Relaxed crystal structures

Ti5S4 (I4/m), relaxed in r2SCAN:
{"group": "I4/m", "cell": {"a": 9.379, "c": 3.367}, "sites": [["Ti", "2a", 0, 0, 0], ["Ti", "8h", 0.3011, 0.3735, 0], ["S", "8h", 0.0625, 0.2625, 0]]}

Ti9S10 (Cm), relaxed in r2SCAN:
{"group": "Cm", "cell": {"a": 8.538, "b": 3.277, "c": 21.388, "beta": 94.72}, "sites": [["Ti", "2a", 0.3, 0, 0.1], ["Ti", "2a", 0.6109, 0, 0.2025], ["Ti", "2a", 0.911, 0, 0.3023], ["Ti", "2a", 0.213, 0, 0.402], ["Ti", "2a", 0.5146, 0, 0.5017], ["Ti", "2a", 0.8163, 0, 0.6013], ["Ti", "2a", 0.1177, 0, 0.7011], ["Ti", "2a", 0.4194, 0, 0.8011], ["Ti", "2a", 0.7244, 0, 0.9054], ["S", "2a", 0.5973, 0, 0.0901], ["S", "2a", 0.8931, 0, 0.1854], ["S", "2a", 0.1947, 0, 0.2856], ["S", "2a", 0.4962, 0, 0.3853], ["S", "2a", 0.7978, 0, 0.485], ["S", "2a", 0.0993, 0, 0.5847], ["S", "2a", 0.4002, 0, 0.6843], ["S", "2a", 0.7003, 0, 0.7841], ["S", "2a", 0.9975, 0, 0.8813], ["S", "2a", 0.2831, 0, 0.9849]]}
